Relaxed structures: Cu3Cd on amorphous SiO2

The learned potential PET-MAD made the oxide and the electrode by melting and quenching. DFT then relaxed the atoms toward forces of 0.1 eV/Å.

A periodic stack of oxide and electrode (Cd21Cu64O68Si34), relaxed in r2SCAN:
187
Lattice="10.5 0 0 0 10.5 0 0 0 26.2657" pbc="T T T"
Si 5.749 0.853 0.007
Si 2.604 7.103 0.092
O 6.887 7.463 0.139
O 2.117 5.559 0.241
O 4.308 1.497 0.296
Si 5.422 8.209 0.307
O 9.385 8.594 0.288
O 8.653 2.967 0.546
Si 3.131 2.333 1.012
Si 8.277 7.67 0.989
O 6.811 1.158 1.18
O 2.213 8.085 1.324
O 9.05 6.309 1.491
Si 8.172 1.863 1.708
O 2.114 1.395 1.839
O 5.087 8.348 1.876
O 3.811 3.39 2.046
O 9.271 0.702 2.064
O 7.765 8.419 2.317
Si 1.96 8.656 2.843
Si 6.268 8.52 2.927
O 0.379 9.137 2.855
Si 9.372 5.907 3.024
O 7.793 2.515 3.156
Si 9.951 10.408 3.342
Si 2.092 1.014 3.416
O 2.732 9.995 3.401
O 0.066 4.821 3.459
O 6.231 9.948 3.649
Si 3.928 3.378 3.67
O 2.577 7.438 3.746
O 8.006 5.419 3.754
O 6.06 7.292 3.923
O 0.568 0.928 3.979
O 5.397 2.937 4.149
O 10.037 7.015 4.079
O 2.908 2.196 4.193
O 3.648 4.905 4.173
O 8.795 10.006 4.445
Si 6.908 2.533 4.532
Si 3.128 6.32 4.786
Si 0.238 5.731 4.875
Si 7.226 10.11 4.93
O 6.966 1.136 5.384
Si 8.008 5.137 5.371
O 1.704 5.885 5.526
Si 5.979 7.362 5.522
O 7.489 3.633 5.565
O 4.356 6.973 5.723
O 9.562 5.26 5.923
O 6.658 8.857 5.909
O 6.972 6.194 6.083
Cd 1.079 7.712 8.076
Cd 3.731 6.764 8.344
Cd 10.444 1.975 8.635
Cd 2.275 4.223 8.721
Cu 9.815 9.627 8.708
Cu 10.019 4.689 8.772
Cd 7.276 8.787 8.846
Cd 7.215 5.674 8.89
Cu 1.676 10.204 8.998
Cu 8.117 3.165 9.153
Cd 5.659 2.074 9.479
Cu 9.458 7.117 9.578
Cu 4.808 4.794 9.843
Cu 8.133 0.732 9.884
Cd 4.113 9.678 9.856
Cu 5.432 7.37 10.183
Cu 0.93 5.952 10.347
Cu 0.052 0.328 10.7
Cu 0.877 8.462 10.684
Cd 2.558 1.564 10.841
Cu 8.975 9.045 10.938
Cu 9.098 5.082 10.973
Cu 0.651 3.626 11.059
Cu 6.863 4.056 11.079
Cu 7.53 7.084 11.156
Cd 3.058 7.135 11.299
Cu 6.585 9.721 11.285
Cu 8.876 2.599 11.37
Cu 2.939 4.503 11.364
Cu 6.681 1.69 11.924
Cu 4.661 2.995 11.852
Cu 5.222 5.572 12.116
Cu 4.577 0.317 12.228
Cu 9.91 7.06 12.183
Cu 8.671 0.421 12.407
Cu 0.293 1.701 12.549
Cu 1.265 5.557 12.717
Cu 7.812 5.915 13.135
Cd 5.512 8.031 13.058
Cd 0.327 9.549 13.145
Cu 2.05 3.199 13.213
Cu 8.178 8.561 13.151
Cu 2.97 8.934 13.171
Cu 2.445 0.808 13.382
Cu 6.464 3.886 13.422
Cd 9.74 3.957 13.44
Cu 6.601 10.388 13.691
Cu 3.483 6.402 13.792
Cu 5.226 1.917 14.015
Cu 7.888 2.109 14.081
Cu 4.085 4.116 14.065
Cu 1.395 7.46 14.292
Cu 9.91 6.221 14.629
Cu 4.323 10.252 14.619
Cu 5.822 5.939 14.661
Cu 1.708 4.994 14.988
Cd 0.446 1.814 15.147
Cu 7.812 7.375 15.158
Cd 8.691 10.365 15.233
Cu 3.166 2.113 15.284
Cu 7.959 4.715 15.283
Cu 1.781 9.952 15.37
Cu 3.373 8.088 15.544
Cu 5.871 3.623 15.846
Cu 10.247 8.317 15.861
Cu 10.169 4.209 16.205
Cd 5.779 8.552 16.288
Cd 6.192 0.985 16.394
Cu 8.342 2.484 16.361
Cd 3.929 5.418 16.473
Cu 3.885 10.403 16.899
Cu 1.91 3.547 16.976
Cu 6.581 5.999 16.978
Cu 9.099 6.369 16.957
Cu 10.433 10.323 17.212
Cu 1.947 1.168 17.345
Cd 1.214 6.159 17.321
Cu 8.191 8.733 17.306
Cu 4.135 2.433 17.379
Cu 10.289 2.266 17.756
Cd 2.058 8.814 17.806
Cu 8.347 0.683 17.983
Cd 8.143 4.215 18.253
Cu 10.159 8.031 18.447
Cu 7.869 6.875 18.867
O 3.655 9.345 20.045
O 3.678 1.716 20.231
O 4.967 4.197 20.218
O 8.186 0.085 20.321
O 5.351 6.96 20.359
O 10.31 8.73 20.505
Si 3.287 0.267 20.843
O 6.155 1.932 20.799
Si 4.863 8.478 20.773
O 5.947 9.702 20.834
Si 4.743 2.741 20.935
O 1.68 0.211 21.006
Si 8.928 9.387 21.15
Si 6.842 0.531 21.154
Si 5.276 5.505 21.168
Si 0.721 9.585 21.618
O 7.869 8.348 21.82
O 6.575 5.032 22.107
O 4.004 5.581 22.194
O 4.052 0.245 22.308
O 4.301 8.198 22.273
O 9.858 10.18 22.288
O 4.209 3.035 22.459
O 7.413 0.734 22.667
O 1.52 8.656 22.654
Si 3.927 4.406 23.32
Si 4.459 9.469 23.255
Si 7.289 8.244 23.359
O 6.046 9.3 23.668
Si 6.645 5.242 23.765
O 6.64 6.852 23.776
O 2.501 4.472 24.087
Si 7.765 1.228 24.163
O 8.764 2.499 24.162
O 8.683 8.383 24.153
Si 1.785 8.893 24.236
O 5.224 4.632 24.313
O 3.293 9.516 24.396
O 7.877 4.747 24.739
O 0.527 9.735 24.831
O 6.339 1.5 24.9
O 1.789 7.5 25.016
O 8.553 0.198 25.138
Si 9.469 9.383 25.146
Si 8.976 3.633 25.312
O 0.017 4.228 25.302
Si 1.655 4.351 25.492
O 4.203 7.305 26.004
O 5.55 9.752 26.108
O 2.205 3.001 26.156

A periodic stack of oxide and electrode (Cd21Cu64O68Si34), relaxed in r2SCAN:
187
Lattice="10.5 0 0 0 10.5 0 0 0 27.1452" pbc="T T T"
O 4.396 0.27 0.138
O 3.444 3.842 0.642
O 6.039 8.802 0.891
Si 7.437 8.016 1.034
O 0.305 7.803 1.059
Si 1.294 6.532 1.242
O 8.586 9.101 1.35
Si 5.003 9.946 1.362
O 0.464 5.151 1.462
O 2.439 1.597 1.921
O 0.312 10.348 1.923
Si 10.057 8.919 1.988
O 3.743 9.135 1.987
Si 3.184 3.058 2.059
O 7.289 6.882 2.217
O 5.739 0.559 2.288
O 0.126 2.561 2.394
O 2.197 6.999 2.522
Si 0.991 1.171 2.576
Si 0.609 4.092 2.689
O 4.56 2.814 2.863
O 4.723 6.803 2.892
O 2.21 3.975 2.985
Si 3.484 7.862 2.952
Si 6.203 7.206 3.372
Si 5.304 1.525 3.502
O 9.813 8.358 3.5
O 6.298 8.847 3.661
O 10.341 4.855 3.856
O 1.224 0.713 4.128
O 6.547 2.134 4.363
O 3.371 8.527 4.429
O 4.361 0.64 4.476
O 9.265 2.174 4.654
O 7.98 4.433 4.969
O 6.469 6.9 4.971
Si 7.801 2.797 5.088
Si 9.561 8.258 5.101
Si 9.503 5.051 5.206
Si 6.572 8.547 5.267
Si 3.938 9.799 5.291
O 9.577 6.662 5.539
Si 1.108 0.1 5.628
O 8.12 8.876 5.626
O 0.219 9.222 5.733
O 5.329 9.274 6.046
O 2.623 10.255 6.15
Si 9.806 2.418 6.228
O 10.228 4.021 6.286
O 0.401 1.275 6.54
O 8.168 2.393 6.692
Cd 1.751 6.995 7.268
Cd 4.439 2.33 7.595
Cd 5.992 6.668 8.341
Cd 7.697 2.807 9.095
Cu 1.595 4.73 9.056
Cu 3.38 6.423 9.124
Cu 5.006 4.347 9.218
Cu 9.625 5.081 9.227
Cu 0.177 2.797 9.264
Cu 3.617 0.305 9.445
Cu 2.098 8.842 9.417
Cd 9.712 9.198 9.534
Cu 2.763 2.583 9.606
Cu 0.689 6.944 9.606
Cu 7.296 0.097 10.029
Cu 1.22 0.64 9.998
Cu 5.316 2.031 10.036
Cu 4.481 8.502 10.013
Cu 7.326 5.103 10.394
Cu 9.396 1.211 10.605
Cu 6.888 8.135 10.555
Cu 5.163 6.322 10.789
Cu 3.166 4.549 10.92
Cu 9.066 6.741 10.969
Cu 9.394 3.737 11.135
Cu 5.242 10.386 11.264
Cu 0.755 5.348 11.411
Cu 2.707 7.021 11.365
Cu 1.128 2.662 11.516
Cu 5.462 4.003 11.656
Cu 0.54 8.091 11.811
Cd 2.719 9.862 11.81
Cu 3.715 2.061 11.943
Cd 6.714 1.736 12.273
Cd 8.503 9.388 12.264
Cu 0.31 0.171 12.408
Cu 6.988 6.423 12.444
Cu 7.805 4.199 12.822
Cu 5.906 8.579 12.808
Cu 9.263 2.032 12.888
Cu 4.222 5.767 12.861
Cu 2.534 3.999 13.172
Cu 9.518 6.48 13.315
Cu 10.401 4.163 13.43
Cu 1.523 6.295 13.503
Cu 4.65 0.06 13.628
Cu 1.051 2.017 13.851
Cd 3.56 8.059 13.896
Cu 0.021 8.705 14.059
Cu 7.147 0.062 14.284
Cd 5.311 3.753 14.28
Cu 7.761 7.882 14.31
Cu 1.887 10.268 14.33
Cu 3.351 1.942 14.417
Cu 5.753 6.54 14.648
Cu 9.722 0.56 14.737
Cu 7.689 2.481 14.654
Cu 3.397 5.561 15.115
Cd 8.142 5.094 15.324
Cu 1.845 3.686 15.437
Cu 5.737 8.9 15.364
Cu 9.904 2.905 15.51
Cu 0.324 5.449 15.508
Cu 1.723 7.558 15.631
Cu 9.656 7.422 15.873
Cu 8.468 9.475 15.994
Cd 5.134 1.016 16.065
Cu 3.38 9.576 16.084
Cu 0.529 9.531 16.355
Cu 7.692 1.125 16.606
Cd 1.929 1.269 16.581
Cu 6.44 3.21 16.626
Cu 7.287 7.327 16.668
Cu 4.178 7.356 16.67
Cu 5.698 5.441 16.755
Cd 3.879 3.606 17.137
Cu 2.167 5.722 17.17
Cu 9.943 1.027 17.281
Cd 0.662 3.639 17.794
Cd 6.345 9.578 17.92
Cd 9.349 5.914 18.08
Cd 2.052 8.219 18.178
Cd 8.423 3.116 18.251
Cd 9.338 8.939 18.389
Cd 5.853 6.893 18.919
O 1.123 3.117 20.105
O 3.453 1.954 20.628
O 5.913 0.773 20.924
O 7.096 5.459 21.005
O 1.269 0.491 21.108
Si 1.898 1.985 21.055
O 0.97 8.183 21.225
Si 4.867 1.976 21.394
O 5.533 3.425 21.464
Si 0.719 4.021 21.453
O 9.606 4.03 21.569
O 1.242 5.542 21.708
Si 8.503 5.191 21.86
O 9.347 6.571 21.9
Si 1.109 9.639 21.997
Si 0.437 6.903 22.1
Si 6.202 4.694 22.193
Si 5.804 0.124 22.437
O 1.587 2.953 22.369
O 5.078 9.184 22.574
O 4.712 1.305 22.891
O 2.441 9.533 22.911
O 10.23 9.675 22.883
O 5.042 5.402 23.042
O 7.585 4.558 23.101
O 7.154 0.241 23.314
Si 3.794 8.975 23.58
O 0.552 7.371 23.679
O 3.67 7.41 23.961
Si 10.069 8.609 24.13
O 8.623 7.906 24.335
O 0.691 1.553 24.376
Si 4.721 6.252 24.392
O 6.111 6.975 24.823
Si 7.209 0.397 24.942
O 4.104 9.813 24.912
Si 7.353 7.862 25.345
O 8.661 0.994 25.377
O 5.908 1.251 25.416
O 10.442 9.565 25.403
Si 10.266 0.703 25.465
O 3.192 1.704 25.508
O 4.068 5.273 25.522
Si 1.653 2.193 25.581
O 6.976 9.421 25.555
Si 4.404 0.665 25.739
O 1.786 3.808 25.78
Si 2.888 4.767 26.544
O 0.643 1.417 26.687
O 7.767 7.263 26.789
O 2.23 6.158 27.104

A periodic stack of oxide and electrode (Cd21Cu64O68Si34), relaxed in r2SCAN:
187
Lattice="10.5 0 0 0 10.5 0 0 0 27.5692" pbc="T T T"
Si 2.919 5.255 0.107
O 0.585 1.96 0.537
O 1.349 5.405 0.535
Si 0.314 6.665 0.536
Si 1.637 9.451 0.458
O 1.127 8.001 0.91
O 6.327 8.337 1.108
O 3.764 4.447 1.257
Si 3.924 2.818 1.405
O 9.604 6.539 1.594
O 1.673 10.418 1.752
Si 1.234 1.472 1.958
O 5.202 2.214 2.188
O 2.587 2.329 2.185
O 7.038 0.185 2.357
Si 6.775 9.054 2.473
O 8.118 8.265 3.033
Si 6.274 1.431 3.118
Si 9.242 7.058 3.079
O 0.165 1.633 3.17
O 5.379 8.922 3.316
O 7.181 2.607 3.766
O 0.185 7.397 3.807
O 8.691 5.765 3.876
O 3.138 0.047 4.308
O 5.601 0.702 4.416
Si 4.652 9.887 4.396
Si 10.381 2.123 4.71
O 10.418 3.759 4.666
O 4.491 4.595 5.013
Si 9.388 4.955 5.101
O 2.153 5.732 5.107
Si 0.942 6.848 5.156
Si 7.562 2.793 5.347
O 8.907 1.793 5.401
O 1.092 1.415 5.551
Si 2.597 0.816 5.67
O 4.516 8.912 5.672
O 8.139 4.236 5.823
O 1.648 8.163 5.776
O 3.614 2.05 5.951
Si 3.501 5.512 6.019
O 10.243 6.056 5.956
Si 4.603 3.324 6.097
O 6.141 2.757 6.199
Si 3.114 8.513 6.423
O 3.648 6.95 6.8
O 2.691 10.13 6.842
O 3.803 4.334 7.203
Cd 1.767 0.097 9.078
Cd 8.671 3.687 9.12
Cd 9.65 6.394 9.096
Cu 7.04 5.991 9.224
Cd 6.481 0.125 9.256
Cd 4.656 4.83 9.604
Cd 2.151 6.648 9.607
Cu 7.709 8.335 9.58
Cu 9.052 10.498 9.649
Cu 0.122 2.055 9.762
Cu 0.227 8.642 9.98
Cd 4.995 7.817 10.059
Cd 2.741 2.501 10.319
Cu 5.498 2.271 10.372
Cu 4.171 0.073 10.531
Cu 0.676 4.407 10.471
Cu 6.856 4.286 10.944
Cu 2.423 8.865 10.936
Cu 8.747 2.015 11.32
Cu 0.056 0.264 11.453
Cu 2.843 4.912 11.541
Cu 8.968 8.704 11.539
Cu 0.282 6.678 11.566
Cu 7.245 6.795 11.56
Cu 6.529 9.15 11.873
Cu 0.602 2.543 12.222
Cu 4.899 3.812 12.157
Cd 9.097 4.575 12.167
Cu 2.431 0.357 12.371
Cu 4.834 6.325 12.388
Cu 4.224 8.975 12.517
Cu 2.513 7.107 12.617
Cd 5.151 1.016 12.738
Cu 0.657 8.798 12.665
Cu 7.092 2.794 12.931
Cu 2.936 2.741 13
Cu 0.989 4.896 13.064
Cd 8.31 0.002 13.323
Cu 6.763 5.119 13.39
Cd 9.087 7.157 13.631
Cu 0.541 0.647 13.844
Cu 6.423 7.535 13.84
Cu 9.227 2.409 14.077
Cu 3.238 5.088 14.052
Cu 5.042 3.217 14.434
Cu 4.054 7.56 14.445
Cu 2.258 9.303 14.403
Cu 1.205 6.839 14.649
Cu 5.611 9.665 14.555
Cu 6.769 1.419 14.946
Cd 1.347 2.997 14.94
Cu 9.714 4.818 14.892
Cu 10.25 9.14 14.967
Cd 3.528 1.092 15.331
Cu 7.458 3.712 15.423
Cu 5.312 5.451 15.359
Cu 7.579 6.195 15.596
Cu 7.819 8.83 15.633
Cu 8.865 0.582 15.933
Cu 0.859 0.535 16.227
Cu 9.802 7.018 16.219
Cu 3.436 4.1 16.308
Cu 3.122 6.516 16.305
Cu 5.705 7.707 16.276
Cu 3.766 9.135 16.406
Cu 9.845 2.78 16.466
Cu 0.972 5.067 16.593
Cu 1.484 8.387 16.553
Cu 5.714 0.148 16.714
Cu 5.367 2.62 16.694
Cu 8.94 4.895 17.242
Cu 9.829 9.243 17.349
Cu 6.448 4.768 17.473
Cd 7.673 2.211 17.818
Cd 1.798 2.636 17.903
Cu 7.597 9.876 17.866
Cd 7.733 7.222 18.12
Cu 2.654 5.319 18.388
Cu 3.078 7.817 18.39
Cu 5.319 8.919 18.371
Cd 1.817 10.195 18.523
Cu 4.439 3.735 18.571
Cd 0.494 6.949 18.569
Cd 4.36 1.06 18.775
Cd 5.054 6.276 19.186
O 7.98 1.372 20.324
O 10.356 2.377 20.862
O 10.441 10.213 20.887
Si 9.471 1.03 21.06
O 0.473 7.431 21.216
O 1.085 4.739 21.53
O 6.074 0.028 21.655
Si 7.184 1.212 21.795
Si 0.186 8.917 21.89
Si 0.342 3.366 22.04
Si 1.075 6.236 22.193
O 8.66 0.892 22.49
O 9.255 8.758 22.587
O 2.537 6.762 22.674
O 6.5 2.316 22.795
O 4.162 8.876 22.776
O 1.474 9.137 22.888
O 1.261 2.446 23.026
O 9.577 3.853 22.965
Si 5.46 9.802 22.996
Si 2.781 8.232 23.346
O 0.115 6.16 23.511
O 6.739 8.988 23.559
Si 8.326 8.894 23.879
O 5.048 0.506 24.015
Si 10.007 4.819 24.212
Si 5.91 1.871 24.266
Si 1.215 2.57 24.647
O 8.508 7.534 24.671
O 8.826 10.105 24.818
O 5.039 3.014 24.994
O 0.751 4.096 24.97
O 2.891 8.064 24.96
O 2.641 2.142 25.229
O 8.801 5.1 25.247
O 7.074 1.501 25.313
O 0.154 1.638 25.404
Si 8.697 6.582 25.919
Si 7.951 0.327 25.967
Si 3.778 2.962 26.009
O 5.207 8.118 26.201
O 3.197 4.435 26.306
Si 3.622 8.048 26.415
O 10.114 6.825 26.659
O 7.144 9.641 26.667
Si 10.46 1.071 26.899
O 7.444 6.887 26.886
O 0.603 10.089 26.962
O 8.869 0.99 27.11
Si 6.54 8.225 27.096
O 3.41 6.74 27.335
O 3.078 9.295 27.302
O 4.067 2.253 27.443

A periodic stack of oxide and electrode (Cd21Cu64O68Si34), relaxed in r2SCAN:
187
Lattice="10.5 0 0 0 10.5 0 0 0 26.542" pbc="T T T"
Si 7.729 3.526 0.139
O 6.454 4.52 0.109
Si 4.919 4.946 0.415
O 0.489 2.334 0.574
O 9.095 4.262 0.596
O 3.045 1.575 0.662
O 9.088 9.112 0.98
O 7.521 2.304 1.19
O 1.098 4.852 1.161
O 4.778 6.341 1.236
Si 3.763 7.602 1.234
Si 10.453 3.705 1.269
O 4.287 3.802 1.358
Si 3.912 2.307 1.804
O 2.323 7.131 1.797
O 10.165 6.909 1.913
O 5.251 1.425 1.993
Si 1.088 6.16 2.128
O 4.361 8.785 2.15
Si 9.52 8.325 2.33
Si 6.737 1.81 2.519
O 10.178 3.492 2.86
O 2.971 2.433 3.11
O 8.159 8.239 3.198
O 0.166 9.017 3.241
O 7.586 0.641 3.302
O 6.513 2.982 3.634
O 7.4 5.718 3.601
O 1.098 5.59 3.658
Si 4.64 8.954 3.718
O 0.842 0.911 3.788
Si 7.234 7.285 4.094
O 5.077 10.456 4.149
Si 0.258 4.288 4.162
O 5.739 7.859 4.171
Si 1.979 1.962 4.283
O 3.24 8.827 4.525
Si 0.316 10.041 4.481
Si 8.016 0.481 4.894
O 1.254 3.263 4.933
O 9.508 4.745 5.088
Si 8.008 5.339 5.102
O 9.368 10.201 5.135
Si 6.735 2.846 5.241
O 2.841 1.097 5.334
O 8.111 2.003 5.455
O 7.864 6.907 5.588
Si 2.868 9.981 5.632
Si 5.396 0.327 5.721
O 1.275 9.632 5.755
O 6.905 10.232 5.836
O 5.52 1.956 5.884
O 6.977 4.319 5.851
O 4.235 10.047 6.585
Cu 1.8 4.561 7.921
Cd 4.241 5.44 8.154
Cd 9.969 5.655 8.211
Cu 2.03 6.89 8.523
Cd 7.18 4.601 8.917
Cd 5.382 1.769 9.068
Cd 1.357 9.561 9.083
Cu 3.029 2.925 9.164
Cd 8.301 1.715 9.366
Cd 0.394 2.825 9.357
Cd 5.583 7.68 9.49
Cu 3.982 10.011 9.709
Cu 8.318 6.864 9.817
Cd 9.014 9.402 10.007
Cu 0.296 7.359 10.125
Cu 4.83 4.017 10.313
Cu 1.891 4.98 10.39
Cu 6.437 10.238 10.454
Cu 2.232 1.028 10.565
Cu 2.814 7.925 10.566
Cu 9.961 5.155 10.973
Cu 10.332 0.955 11.19
Cu 6.762 2.986 11.202
Cu 3.025 3.048 11.604
Cu 7.164 8.228 11.575
Cd 6.965 5.595 11.657
Cd 4.003 5.974 11.722
Cu 4.689 8.975 11.734
Cu 7.941 1.053 11.91
Cd 4.857 1.262 12.026
Cu 0.629 3.259 11.996
Cu 9.269 7.119 12.115
Cu 1.292 6.578 12.196
Cd 1.224 9.31 12.2
Cu 8.723 3.649 12.391
Cu 9.077 9.612 12.655
Cu 5.085 3.83 12.837
Cu 1.691 1.259 12.961
Cu 6.437 9.977 13.074
Cu 3.157 7.861 13.229
Cu 2.389 4.546 13.318
Cu 9.69 1.687 13.442
Cu 5.61 7.409 13.427
Cu 10.398 5.166 13.537
Cu 7.029 2.468 13.687
Cu 3.583 10.228 13.729
Cu 7.841 8.055 13.942
Cu 3.476 2.409 14.114
Cu 6.909 4.987 14.148
Cu 10.434 7.761 14.076
Cu 4.377 5.598 14.442
Cu 10.473 10.168 14.52
Cu 0.917 3.056 14.556
Cu 7.993 0.32 14.719
Cu 1.911 6.425 14.7
Cu 8.931 3.671 14.848
Cu 5.466 1.04 14.873
Cu 8.836 6.206 15.142
Cu 1.955 8.884 15.182
Cu 5.327 3.502 15.346
Cu 1.906 0.887 15.395
Cu 6.14 9.223 15.366
Cu 4.116 7.753 15.47
Cu 6.512 6.858 15.698
Cu 2.796 4.233 15.753
Cu 9.849 1.597 15.857
Cu 0.376 5.005 16.033
Cu 8.79 8.778 15.973
Cu 3.911 10.092 16.075
Cu 7.303 2.21 16.15
Cu 0.291 7.507 16.414
Cu 3.762 2.053 16.542
Cu 7.255 4.646 16.505
Cu 0.339 10.023 16.856
Cu 2.398 6.454 17.016
Cd 4.792 5.378 17.21
Cd 1.276 2.699 17.348
Cu 9.208 3.451 17.254
Cd 8.492 0.427 17.755
Cd 5.632 0.573 17.756
Cd 9.055 6.124 17.819
Cu 2.483 0.304 17.87
Cd 6.981 8.309 17.989
Cd 4.086 8.285 18.153
Cd 1.31 8.455 18.682
O 5.126 3.595 19.469
O 2.831 1.779 20.467
O 7.697 2.823 20.49
Si 3.918 3.061 20.511
O 0.03 2.807 20.564
Si 6.265 3.597 20.715
O 2.611 4.083 20.703
O 9.206 0.596 20.936
Si 1.61 2.792 21.037
O 0.117 8.664 21.004
Si 9.084 2.219 21.136
O 6.591 5.109 21.227
O 8.81 6.517 21.33
O 5.101 2.906 21.687
Si 9.937 9.97 21.824
Si 9.783 7.613 21.996
Si 7.575 5.911 22.227
O 1.497 2.554 22.635
O 8.971 8.917 22.646
O 8.911 2.454 22.726
O 0.45 0.142 22.886
O 6.974 7.196 23.002
O 0.161 6.847 23.113
O 8.118 4.894 23.35
O 2.414 4.788 23.415
Si 1.443 3.581 23.862
Si 8.864 3.572 23.893
O 3.574 7.043 23.916
O 5.286 9.047 24.079
O 10.404 3.953 24.22
Si 6.615 8.069 24.315
O 1.366 8.735 24.432
Si 0.71 10.207 24.434
Si 2.947 5.723 24.602
Si 0.619 7.308 24.612
Si 4.427 7.95 24.939
O 8.048 3.005 25.167
O 2.128 3.11 25.236
O 7.657 8.879 25.204
O 1.668 0.663 25.258
O 1.582 6.246 25.333
O 5.789 7.086 25.333
O 9.825 10.194 25.257
O 9.829 7.535 25.548
O 3.997 5.06 25.622
Si 9.083 8.929 25.922
Si 1.806 1.911 26.255
O 3.61 8.258 26.292

A periodic stack of oxide and electrode (Cd21Cu64O68Si34), relaxed in r2SCAN:
187
Lattice="10.5 0 0 0 10.5 0 0 0 27.1862" pbc="T T T"
Si 0.961 6.827 0.179
O 1.588 2.544 0.392
Si 0.649 3.885 0.567
O 4.856 8.769 0.616
O 7.597 10.37 0.67
O 1.182 5.372 0.876
O 1.126 10.475 0.898
O 0.504 7.922 1.29
Si 5.862 5.865 1.444
O 7.108 6.972 1.602
O 4.377 6.474 1.686
O 10.079 3.633 1.772
Si 4.204 8.088 1.919
Si 1.228 9.229 1.939
Si 7.755 0.329 2.184
O 2.743 8.716 2.19
O 6.657 1.563 2.281
O 9.251 0.884 2.48
O 6.449 5.034 2.764
Si 7.58 6.244 3.016
O 9.107 5.737 3.085
Si 9.892 4.327 3.229
O 5.073 8.398 3.218
O 7.478 9.611 3.239
O 0.554 9.751 3.338
Si 5.865 1.795 3.643
Si 10.321 0.672 3.696
O 1.012 1.799 3.868
O 4.489 2.602 3.942
O 0.854 4.419 3.967
Si 6.413 8.652 4.055
O 5.471 0.307 4.156
O 9.006 3.396 4.206
O 7.243 7.245 4.239
O 6.907 2.328 4.757
Si 1.207 3.102 4.872
O 9.417 0.895 5.059
Si 4.012 2.437 5.525
Si 9.205 2.461 5.537
O 2.632 3.215 5.595
O 5.848 8.947 5.611
Si 5.307 10.478 5.751
O 3.908 0.838 5.994
O 0.148 2.949 6.096
Si 6.623 2.298 6.365
O 5.196 3.087 6.486
O 6.372 0.734 6.737
O 8.142 2.729 6.79
Cd 7.091 7.129 7.79
Cd 9.949 7.182 7.85
Cd 2.176 6.083 8.154
Cu 4.469 7.14 8.784
Cu 8.803 2.9 9.017
Cu 4.323 4.694 8.996
Cu 0.007 4.751 8.979
Cu 8.567 8.996 9.236
Cu 0.75 9.197 9.166
Cd 3.625 9.535 9.569
Cd 3.821 2.035 9.7
Cu 9.692 0.712 9.799
Cu 2.134 4.047 9.867
Cd 6.878 0.432 9.998
Cu 6.175 8.417 9.964
Cd 6.332 3.33 10.065
Cu 6.135 5.982 10.064
Cu 1.593 0.664 10.391
Cu 0.107 2.91 10.632
Cd 0.46 6.867 10.721
Cd 8.612 5.114 10.756
Cu 10.024 9.298 11.159
Cu 4.13 7.476 11.258
Cu 8.383 2.128 11.367
Cu 8.113 7.756 11.433
Cu 1.922 9.072 11.627
Cd 3.932 4.863 11.703
Cu 2.233 2.535 11.85
Cu 3.66 0.476 11.962
Cu 1.208 4.711 12.025
Cu 6.299 6.35 12.374
Cd 5.625 9.266 12.413
Cu 8.187 10.242 12.381
Cu 6.119 1.518 12.452
Cd 0.059 0.976 12.584
Cu 7.171 3.828 12.59
Cu 2.178 6.907 12.725
Cu 9.675 3.718 12.967
Cu 8.524 5.931 13.313
Cu 4.06 2.574 13.406
Cd 10.256 8.081 13.465
Cu 4.39 6.971 13.721
Cu 3.187 9.099 13.709
Cu 8.317 1.923 13.846
Cu 7.696 8.266 13.825
Cu 2.31 0.951 13.92
Cu 5.354 4.565 13.866
Cu 1.331 3.167 14.063
Cu 0.375 5.601 14.12
Cu 6.836 0.056 14.359
Cd 2.934 4.975 14.699
Cu 4.46 0.474 14.933
Cu 6.075 2.359 14.916
Cu 7.587 4.234 14.918
Cu 6.528 6.461 14.887
Cu 1.071 9.692 15.049
Cu 9.094 10.069 15.032
Cu 1.944 7.381 15.112
Cu 5.478 8.697 15.132
Cu 0.083 1.482 15.16
Cu 9.844 3.856 15.472
Cu 8.874 6.217 15.709
Cu 3.805 2.695 15.829
Cu 5.394 4.579 16.189
Cu 4.288 6.817 16.202
Cu 7.636 8.395 16.213
Cu 3.281 9.164 16.163
Cu 2.21 0.928 16.31
Cd 8.347 1.857 16.497
Cu 0.769 5.631 16.499
Cu 6.399 0.143 16.624
Cd 10.266 8.114 16.885
Cu 10.467 0.257 17.206
Cd 1.151 3.088 17.21
Cu 6.506 6.547 17.301
Cu 3.058 5 17.357
Cu 4.258 0.648 17.471
Cu 5.912 2.506 17.452
Cu 2.282 7.317 17.5
Cd 7.967 4.448 17.654
Cd 5.205 8.689 18.03
Cu 3.628 2.853 18.221
Cd 8.295 9.833 18.335
Cu 5.272 4.717 18.485
Cd 2.068 9.861 18.46
O 9.031 5.021 19.907
O 0.965 3.618 20.321
O 0.929 6.367 20.271
Si 0.093 4.976 20.533
O 2.159 1.202 21.285
O 2.195 8.839 21.326
Si 8.437 5.363 21.457
Si 1.62 7.266 21.49
Si 1.256 2.569 21.558
O 8.337 6.973 21.603
O 9.28 9.406 21.627
O 10.267 1.84 21.755
O 7.113 4.64 22.025
O 2.764 6.219 22.007
O 9.913 4.917 22.067
Si 2.058 10.289 22.15
Si 9.749 0.357 22.284
Si 9.345 7.961 22.417
O 0.385 7.469 22.497
O 2.04 3.605 22.64
O 4.559 4.391 22.88
O 8.356 0.677 23.017
Si 3.011 4.924 22.989
O 0.636 10.337 22.971
Si 6.126 4.114 23.235
O 3.114 10.471 23.359
O 6.477 2.531 23.487
O 8.9 7.838 23.966
Si 7.76 1.724 24.069
O 8.978 2.758 24.411
O 2.764 5.67 24.451
O 6.47 4.875 24.609
O 2.226 8.444 24.637
Si 2.684 10.017 24.863
Si 2.957 7.095 25.233
O 7.494 0.889 25.432
O 4.532 7.463 25.406
Si 9.063 7.55 25.549
O 1.645 0.538 25.612
O 6.486 9.078 25.797
O 4.025 10.043 25.751
Si 9.29 2.981 25.98
O 7.974 6.433 26.007
Si 7.118 5.061 26.074
O 10.459 6.929 26.098
Si 4.973 8.816 26.202
O 8.98 9.064 26.153
O 10.463 4.04 26.281
Si 7.684 10.025 26.305
O 7.944 3.722 26.538
O 9.893 1.574 26.626
O 2.436 7.08 26.765
Si 0.957 1.137 26.972
O 5.935 5.179 27.182
